Relaxed structures: amorphous Zr53B25Cu22

A learned potential made each cell by melting and quenching, and DFT then relaxed it at 0 K.

A cell of the glass, with its volume free (B24Cu22Zr52), relaxed in r2SCAN:
98
Lattice="11.7102 0 0 0 11.7102 0 0 0 11.7102" pbc="T T T"
B 7.813 2.439 0.034
Zr 5.222 7.28 0.014
Cu 11.616 11.071 0.264
Zr 8.244 6.334 0.982
Zr 10.717 8.577 0.999
Cu 1.982 9.851 0.979
Cu 4.054 0.716 1.129
Cu 10.882 2.634 1.056
Zr 6.962 0.225 1.291
Cu 1.439 3.581 1.425
Cu 5.695 2.6 1.634
Zr 11.237 5.503 1.796
Zr 3.501 5.628 1.786
B 3.543 8.308 1.751
Zr 1.418 0.795 1.853
B 8.553 8.381 2.245
B 8.391 10.069 2.242
Zr 8.464 3.165 2.387
Zr 6.087 9.019 2.445
B 0.204 10.3 2.404
Zr 9.992 0.245 2.486
B 9.57 7.086 2.827
Zr 1.25 8.021 3.036
Zr 3.551 2.969 3.145
Zr 6.202 5.028 3.09
B 8.754 5.519 3.229
Cu 5.168 0.467 3.278
Zr 3.382 10.305 3.381
Cu 1.576 4.927 3.596
Zr 11.279 2.66 3.729
Zr 10.095 9.171 3.989
Zr 4.168 7.394 4.202
Cu 2.575 0.97 4.429
Zr 7.653 11.269 4.429
Zr 7.77 7.383 4.517
B 8.797 1.932 4.565
Zr 10.679 5.769 4.704
Zr 0.46 11.246 4.661
B 9.98 0.776 5.028
B 2.359 8.795 4.952
Zr 6.085 2.174 5.051
Zr 8.165 4.336 5.439
B 3.616 2.317 5.58
Zr 4.267 4.646 5.663
Zr 1.563 6.456 5.706
Cu 4.32 0.255 5.92
Zr 1.434 3.317 5.908
Cu 0.454 8.835 5.855
B 8.246 9.282 5.908
Zr 5.633 9.531 5.868
Cu 10.321 2.902 6.165
Cu 9.699 10.733 6.161
Cu 6.11 6.515 6.349
B 10.992 0.851 6.477
B 6.354 0.054 6.572
B 7.444 8.2 6.947
Zr 9.979 7.901 6.982
Zr 8.349 1.35 7.061
Zr 2.778 9.614 7.14
Zr 1.775 0.803 7.21
Cu 3.672 6.869 7.193
B 2.223 4.964 7.549
B 8.933 3.649 7.73
Zr 11.113 4.993 7.759
Zr 3.904 2.553 7.926
Zr 6.339 4.129 8.045
Zr 11.444 10.512 8.01
Zr 7.931 10.213 8.319
Zr 8.151 5.986 8.351
Zr 5.009 11.224 8.515
Zr 5.622 8.017 8.615
Zr 10.915 2.004 8.722
Zr 1.13 7.286 8.667
Cu 1.52 3.362 8.804
Cu 8.456 2.993 9.605
Zr 3.586 5.467 9.622
B 6.071 6.03 9.743
B 4.898 3.502 9.837
Cu 3.218 8.733 9.771
B 6.236 9.729 9.947
B 11.556 0.033 10.056
Zr 10.084 7.218 10.143
Zr 2.317 11.516 10.141
Zr 6.17 1.568 10.247
Cu 10.166 9.87 10.214
Cu 0.801 9.382 10.362
B 7.298 6.857 10.504
B 6.879 11.07 10.609
Zr 0.121 4.579 10.729
Zr 9.241 0.585 10.966
Cu 0.627 1.738 11.075
Zr 3.257 2.745 11.3
Zr 6.355 4.379 11.458
Cu 9.279 4.045 11.578
B 2.283 4.938 11.635
Zr 7.853 9.142 11.586
Zr 1.819 7.313 11.703
Zr 4.64 10.162 11.668

A cell of the glass, with its volume free (B26Cu22Zr54), relaxed in r2SCAN:
102
Lattice="11.8431 0 0 0 11.8431 0 0 0 11.8431" pbc="T T T"
Zr 2.925 4.679 0.032
Zr 8.019 9.136 0.03
B 8.858 11.404 0.001
Zr 6.552 0.138 0.13
Zr 0.736 10.081 0.25
Cu 8.405 1.922 0.508
Zr 6.064 4.286 0.642
B 10.135 10.44 0.659
Zr 10.748 0.985 0.897
B 0.702 7.774 1.188
B 2.769 2.226 1.264
Zr 9.073 4.349 1.331
B 1.458 6.241 1.269
Cu 5.429 9.71 1.335
Zr 3.128 11.426 1.414
B 1.296 1.36 1.54
Cu 7.508 6.603 1.605
B 4.367 5.759 1.659
Zr 3.114 7.995 1.842
Zr 10.119 8.295 1.842
Cu 4.749 1.406 2.133
Zr 0.894 3.709 2.143
B 11.047 10.656 2.138
B 0.664 11.757 2.32
Zr 8.547 11.174 2.479
B 5.875 11.527 2.609
B 0.152 1.563 2.804
Zr 7.273 2.093 2.859
B 7.019 4.56 2.903
Zr 4.326 3.718 3.147
Cu 2.677 5.669 3.059
Zr 7.069 8.882 3.293
Zr 0.211 6.722 3.368
Zr 1.118 9.671 3.404
Zr 5.562 6.468 3.627
Zr 2.253 1.248 3.873
Zr 10.293 2.918 3.91
Zr 8.987 5.868 3.883
B 6.661 11.344 4.062
Zr 11.013 0.086 4.29
Zr 4.306 10.232 4.254
B 2.118 3.851 4.359
Cu 2.936 7.858 4.529
Zr 10.022 9.047 4.682
Cu 0.239 4.758 5.017
Zr 5.243 1.171 5.068
Zr 6.984 3.889 5.272
Zr 8.33 1.211 5.705
Cu 3.693 3.223 5.839
B 3.303 0.019 5.89
Cu 10.576 6.642 5.885
Zr 7.881 7.36 6.041
Cu 1.337 11.374 5.961
B 10.557 1.747 6.145
Zr 2.624 5.635 6.069
Zr 7.353 10.255 6.057
Zr 0.932 2.534 6.3
Cu 5.293 5.53 6.338
Zr 0.785 8.345 6.372
Zr 10.05 4.133 6.772
Zr 4.934 8.127 6.751
B 0.297 5.795 6.972
Cu 5.038 11.201 7.047
Zr 10.636 11.024 7.092
B 7.948 2.866 7.663
B 2.97 3.749 7.817
B 2.698 7.64 7.764
Zr 2.799 10.163 7.844
Zr 2.945 1.364 8.003
Zr 5.441 3.081 8.021
Zr 7.524 5.313 7.985
B 1.378 6.608 8.043
Zr 7.567 0.454 8.484
Zr 10.389 1.883 8.635
Zr 8.563 9.034 8.584
Zr 10.749 6.931 8.674
Cu 0.822 11.813 8.816
Zr 3.918 5.777 8.879
Zr 0.951 4.411 9.005
Cu 0.285 9.272 8.982
Cu 5.027 0.47 9.209
Cu 6.3 7.372 9.209
Cu 3.9 8.289 9.381
B 3.368 3.452 9.514
Cu 9.945 4.575 9.565
Zr 5.834 9.948 9.661
B 6.155 5.162 10.009
Zr 10.446 10.976 10.083
Zr 7.697 3.135 10.154
B 4.9 4.031 10.316
B 8.029 10.916 10.345
Cu 2.872 11.429 10.314
B 8.702 0.757 10.566
Zr 1.697 7.374 10.586
Zr 8.251 6.26 10.806
Zr 1.392 1.828 10.949
Cu 10.636 8.384 10.965
Zr 4.346 1.916 11.191
Cu 10.808 3.167 11.232
Cu 3.641 9.488 11.426
Zr 5.211 7.168 11.666
Zr 11.349 5.764 11.822

A cell of the glass, with its volume free (B24Cu22Zr52), relaxed in r2SCAN:
98
Lattice="11.6897 0 0 0 11.6897 0 0 0 11.6897" pbc="T T T"
Zr 4.556 4.994 0.227
B 8.657 7.65 0.207
B 8.114 9.281 0.237
B 11.446 3.885 0.3
Zr 11.667 1.342 0.377
Cu 7.601 1.151 0.826
Zr 2.795 7.276 0.77
B 3.769 2.812 0.914
Zr 7.611 5.303 1.123
Zr 10.558 6.21 1.12
Zr 10.386 9.478 1.106
Zr 2.058 10.441 1.418
Cu 2.417 1.586 1.594
Cu 7.434 10.477 1.779
Zr 1.654 4.454 1.92
Cu 0.576 7.972 2.024
Zr 5.131 0.549 2.182
Cu 7.03 2.889 2.235
Cu 5.456 6.492 2.228
Zr 9.921 3.425 2.355
Zr 4.767 9.138 2.541
Zr 9.504 0.277 2.553
B 3.528 5.814 2.654
Zr 7.924 7.941 2.696
B 9.353 5.891 3.042
Zr 4.536 3.517 3.097
Zr 0.314 1.672 3.501
B 6.578 10.365 3.644
Cu 10.532 7.839 3.708
Zr 2.243 7.626 3.84
Zr 2.711 0.465 4.002
B 2.841 5.258 4.133
B 3.147 9.859 4.211
Zr 0.033 10.165 4.232
Zr 7.739 4.607 4.263
Zr 7.263 1.169 4.464
B 9.177 6.575 4.607
B 6.071 8.858 4.59
Zr 11.41 5.383 4.662
Zr 5.01 6.298 4.805
B 4.686 1.681 4.918
B 4.236 8.713 4.949
B 10.002 0.122 4.963
Zr 8.409 9.909 5.128
Zr 9.964 2.672 5.261
Cu 7.439 7.359 5.349
Zr 5.147 10.984 5.459
Zr 2.889 3.305 5.618
Cu 5.687 3.514 5.594
B 9.34 5.406 5.858
Cu 0.332 8.042 5.903
B 9.066 0.572 6.329
Zr 0.346 0.955 6.278
Zr 2.402 9.833 6.512
Zr 2.58 6.459 6.627
Cu 3.079 0.803 6.683
Cu 7.871 2.558 6.753
Zr 9.64 7.465 7.001
Zr 5.589 8.483 7.112
Zr 7.064 5.297 7.212
B 4.843 6.359 7.448
Zr 10.426 10.523 7.463
Zr 5.463 1.805 7.572
Zr 1.059 3.598 7.74
Cu 0.215 6.159 7.662
Zr 9.919 4.344 7.821
Zr 7.409 11.309 7.956
B 3.008 2.334 8.123
Zr 9.711 1.578 8.534
Zr 4.303 4.418 8.724
Zr 0.625 8.582 8.678
Zr 4.247 10.925 8.825
B 2.118 5.43 8.921
Zr 1.305 0.631 9.043
Cu 7.385 3.327 9.052
Cu 5.985 6.659 9.281
B 3.863 1.722 9.431
Zr 3.449 7.625 9.429
Zr 8.033 8.84 9.486
B 5.558 9.033 9.589
B 7.634 1.354 9.912
Zr 8.703 5.986 9.949
Cu 11.378 3.111 9.992
Cu 2.172 10.112 10.292
B 6.505 4.763 10.381
Zr 0.324 5.768 10.39
Cu 10.339 8.124 10.408
Cu 11.479 10.528 10.408
B 2.779 5.551 10.485
Zr 2.31 3.135 10.682
Zr 9.176 11.475 10.842
Zr 5.601 2.354 10.972
Zr 6.342 10.94 11.052
Cu 3.376 0.536 11.214
Zr 8.987 3.198 11.223
Cu 0.811 8.437 11.343
Cu 4.14 9.634 11.468
Zr 6.188 7.772 11.624

A cell of the glass, with its volume free (B26Cu22Zr54), relaxed in r2SCAN:
102
Lattice="11.8613 0 0 0 11.8613 0 0 0 11.8613" pbc="T T T"
Zr 1.67 7.247 0.047
Zr 8.767 10.695 0.083
Zr 1.818 1.806 0.23
Zr 6.739 7.842 0.412
Zr 9.009 2.772 0.515
Cu 4.57 2.456 0.611
Zr 0.068 4.316 0.6
Cu 6.652 1.408 0.8
Zr 2.691 10.214 1.213
Zr 9.177 5.826 1.272
Zr 10.971 8.713 1.294
Zr 4.228 7.075 1.405
B 11.793 6.493 1.529
Zr 10.935 1.044 1.786
B 1.288 0.267 1.883
B 3.104 3.233 1.871
Zr 5.764 4.251 2.223
Zr 6.136 10.898 2.182
B 8.124 3.902 2.376
Zr 3.737 0.855 2.599
B 6.542 6.565 2.614
Zr 2.214 5.277 2.843
Zr 8.414 8.175 2.959
Zr 9.246 10.988 3.023
Cu 10.094 3.615 3.094
Zr 1.476 8.055 3.152
Zr 1.291 2.319 3.344
Zr 7.528 1.854 3.448
Zr 5.212 8.488 3.571
B 10.85 8.947 3.716
Zr 10.825 6.469 3.818
Zr 0.504 10.917 3.8
Cu 3.887 3.254 3.903
Cu 3.454 10.445 4.015
B 7.215 9.823 4.081
Zr 8.026 5.224 4.383
B 7.359 11.466 4.49
Cu 5.535 0.617 4.733
Cu 0.102 4.265 4.663
Zr 5.077 5.796 4.785
Zr 10.346 1.418 5.006
B 1.009 6.213 5.039
Cu 3.38 1.151 5.283
Cu 7.197 7.912 5.498
Zr 9.165 9.894 5.511
Cu 1.118 0.965 5.748
B 10.229 3.841 5.675
Zr 2.958 7.484 5.798
Cu 8.24 2.968 5.929
Zr 5.457 3.052 6.017
Zr 5.773 10.245 6.038
Zr 2.493 4.376 6.084
Zr 11.796 8.483 6.146
Cu 11.456 11.208 6.531
Cu 0.246 2.909 6.649
Zr 2.482 10.563 6.564
Cu 6.874 5.67 6.74
Zr 7.627 0.501 6.958
Cu 9.141 4.854 7.112
B 4.638 5.349 7.282
Zr 11.698 5.639 7.263
Cu 2.573 2.017 7.388
B 7.722 9.609 7.355
Zr 8.933 7.498 7.657
Zr 5.476 7.653 7.742
B 3.392 8.659 7.805
B 1.689 8.616 7.881
Zr 4.716 0.562 8.108
Zr 10.009 2.353 8.107
B 4.424 10.001 8.076
B 0.658 9.965 8.174
Cu 4.036 3.73 8.509
Zr 6.953 3.891 8.537
Zr 9.856 10.41 8.511
Zr 0.811 0.474 8.742
Zr 2.577 6.422 8.822
B 4.959 5.6 9.079
Zr 1.046 3.663 9.199
Zr 6.602 10.028 9.401
Zr 11.706 8.057 9.511
Cu 7.02 6.568 9.619
B 10.387 0.474 9.808
Cu 3.069 1.849 9.797
Zr 2.853 9.638 9.854
Zr 7.881 1.182 9.998
Zr 9.743 5.012 10.073
Cu 5.412 2.433 10.207
B 0.24 5.793 10.304
Cu 4.688 7.184 10.531
B 2.212 11.825 10.619
Cu 11.171 2.231 10.673
Zr 9.087 7.979 10.661
B 1.669 5.152 10.832
Zr 3.737 4.605 11.3
Zr 0.067 10.952 11.305
Zr 4.504 11.848 11.299
B 10.053 0.742 11.424
Zr 6.803 4.593 11.407
B 6.757 11.585 11.429
B 11.131 6.561 11.665
B 4.772 9.266 11.795
B 6.236 10.098 11.77

A cell of the glass, with its volume free (B24Cu22Zr52), relaxed in r2SCAN:
98
Lattice="11.691 0 0 0 11.691 0 0 0 11.691" pbc="T T T"
Zr 2.993 2.707 0.028
B 3.882 0.342 0.128
Zr 6.165 8.275 0.143
Zr 6.299 1.535 0.388
Zr 0.877 7.35 0.426
Zr 9.622 7.929 0.362
Zr 9.513 1.819 0.505
Zr 7.005 5.615 0.711
B 10.721 11.427 0.822
Cu 0.39 2.909 0.85
Zr 1.554 0.369 1.44
B 7.724 3.465 1.364
Cu 2.119 9.464 1.446
B 3.772 8.189 1.479
Zr 8.355 10.577 1.472
B 4.109 1.207 1.662
Zr 9.899 4.856 1.702
Zr 4.706 10.511 1.877
Zr 1.32 4.954 2.301
B 10.314 0.293 2.42
Zr 5.081 3.45 2.443
Zr 11.318 9.63 2.46
B 11.066 7.035 2.554
B 5.511 1.106 2.728
Cu 2.398 2.597 2.918
Zr 4.993 6.596 2.852
Zr 8.237 1.85 3.09
Zr 8.524 7.672 3.165
B 4.052 8.592 3.162
B 2.14 10.435 3.27
Zr 11.312 2.548 3.487
Zr 1.764 7.699 3.451
Cu 6.71 11.437 3.594
Zr 7.469 4.884 3.694
Cu 0.46 0.105 3.951
Zr 3.591 0.534 4.217
B 3.522 9.786 4.205
B 3.799 3.122 4.505
Zr 9.377 10.9 4.505
Zr 10.788 5.62 4.646
Cu 10.917 8.224 4.682
Zr 6.09 9.2 4.789
B 6.28 6.808 4.914
Zr 6.02 2.202 5.081
Zr 1.972 4.34 5.452
Zr 3.72 7.516 5.518
Zr 1.595 10.069 5.652
Zr 8.862 3.392 5.791
Zr 5.052 4.907 5.803
B 4.065 10.287 5.783
Cu 1.421 1.359 5.932
Cu 10.696 0.924 5.976
Cu 8.848 8.742 5.996
Cu 8.219 0.957 6.161
Cu 11.433 3.19 6.31
Cu 3.668 2.409 6.445
Zr 8.043 6.276 6.545
B 5.916 7.39 6.538
B 10.358 7.207 6.667
Cu 10.966 9.459 6.713
Zr 1.014 7.228 6.773
Zr 6.11 11.364 6.876
B 6.892 4.211 6.971
B 3.042 5.738 7.194
Cu 9.146 10.874 7.48
Zr 3.281 0.193 7.677
Zr 4.435 8.983 7.838
B 1.612 5.067 7.949
B 8.192 4.113 8
Zr 10.673 5.134 8.011
Zr 0.102 11.483 8.193
Zr 7.368 8.839 8.27
Zr 6.355 2.32 8.372
Zr 9.573 1.975 8.489
Cu 1.648 9.46 8.5
Zr 1.188 2.504 8.563
B 7.766 0.273 8.703
Zr 3.612 3.935 8.738
Zr 5.809 5.971 8.725
Zr 10.424 8.196 8.976
Zr 2.541 7.063 9.24
Cu 4.36 1.368 9.893
B 4.738 7.841 9.9
Cu 8.148 6.827 9.997
B 7.837 1.269 10.126
Zr 6.08 10.899 10.085
Cu 2.22 0.307 10.255
Zr 9.359 11.012 10.277
Cu 10.777 3.369 10.444
Zr 8.106 3.928 10.415
Zr 1.146 4.826 10.549
B 8.12 9.03 10.54
Cu 11.655 1.058 10.738
Cu 5.349 3.833 10.823
Cu 10.271 5.738 10.785
Zr 3.382 9.633 10.91
Zr 0.282 9.983 11.022
Zr 3.829 6.062 11.684

A cell of the glass, with its volume free (B26Cu22Zr54), relaxed in r2SCAN:
102
Lattice="11.8435 0 0 0 11.8435 0 0 0 11.8435" pbc="T T T"
Zr 3.678 6.834 0.001
Zr 4.7 3.396 0.226
B 0.507 11.147 0.159
Zr 7.938 11.538 0.224
Zr 9.816 6.993 0.392
Zr 9.266 3.722 0.505
Cu 2.138 2.81 0.744
Cu 11.69 2.308 0.863
B 5.734 7.71 0.962
B 6.938 4.023 1.215
B 7.406 7.147 1.274
Cu 1.26 7.268 1.267
Cu 2.375 9.989 1.307
Zr 0.064 4.923 1.393
B 7.927 5.511 1.469
Cu 10.537 11.837 1.496
Cu 2.717 5.034 1.581
Cu 8.535 9.02 1.583
Cu 3.929 0.558 1.807
Zr 5.512 10.268 1.819
Zr 7.047 1.566 1.898
Zr 11.5 9.355 2.172
Zr 1.306 0.52 2.291
B 5.851 3.382 2.425
Zr 5.453 5.676 2.452
B 1.05 3.127 2.74
Cu 6.549 8.148 2.983
Zr 3.644 2.84 3.117
Zr 3.303 8.237 3.084
Zr 10.403 2.062 3.166
Cu 8.034 4.074 3.164
Cu 11.634 6.924 3.279
B 1.524 10.047 3.443
Zr 8.92 6.764 3.459
Zr 8.416 10.807 3.451
Cu 5.407 0.629 3.827
Cu 7.968 1.365 4.302
Zr 1.95 5.426 4.298
Cu 5.644 10.024 4.378
B 4.362 4.869 4.659
Zr 3.114 11.185 4.738
Zr 11.639 11.409 4.695
Zr 10.902 4.575 4.839
Zr 1.319 2.21 4.982
Zr 6.097 3.258 5.004
B 3.909 6.488 4.978
B 8.218 4.882 5.117
Cu 7.534 8.756 5.087
B 11.035 7.007 5.212
Zr 6.357 6.383 5.33
B 3.412 3.614 5.365
B 10.877 2.072 5.543
Cu 8.956 3.049 5.543
Zr 1.196 8.828 5.692
Zr 10.002 9.139 5.849
Zr 4.361 8.506 6.139
Zr 6.452 0.135 6.199
B 2.576 6.78 6.237
B 1.439 0.171 6.572
Zr 9.319 0.612 6.655
B 11.777 1.094 6.667
Zr 3.713 1.504 6.727
Zr 9.046 6.484 6.811
Zr 1.631 4.027 7.118
Zr 4.199 5.12 7.097
B 4.844 10.597 7.204
Zr 0.253 6.459 7.292
Zr 7.161 9.262 7.63
Zr 10.792 3.126 7.788
Zr 7.739 3.966 7.796
Cu 5.753 2.393 7.866
Zr 11.449 10.922 8.096
B 0.812 8.813 8.208
B 7.419 1.322 8.262
Zr 2.618 10.55 8.274
B 4.677 9.298 8.39
Zr 5.867 6.95 8.58
Zr 2.773 7.45 8.692
Zr 1.336 1.495 8.761
B 8.909 1.899 8.793
Zr 10.219 8.278 8.995
Zr 5.448 11.777 9.211
Zr 8.461 11.241 9.25
Cu 5.378 4.127 9.444
B 8.082 7.071 9.36
Cu 3.861 2.192 9.552
Zr 9.831 5.47 9.691
B 9.361 3.152 9.838
B 4.229 5.702 9.843
Zr 2.257 4.441 10.166
B 0.602 11.422 10.274
Zr 7.226 2.36 10.526
Cu 11.578 3.632 10.549
Zr 10.56 1.148 10.642
Cu 0.429 6.366 10.695
Zr 1.133 9.005 10.799
Zr 4.344 9.49 10.846
Zr 7.298 8.718 11.015
Zr 10.266 10.002 11.237
Zr 2.649 0.367 11.277
Zr 6.717 5.712 11.251
Cu 5.401 0.532 11.749
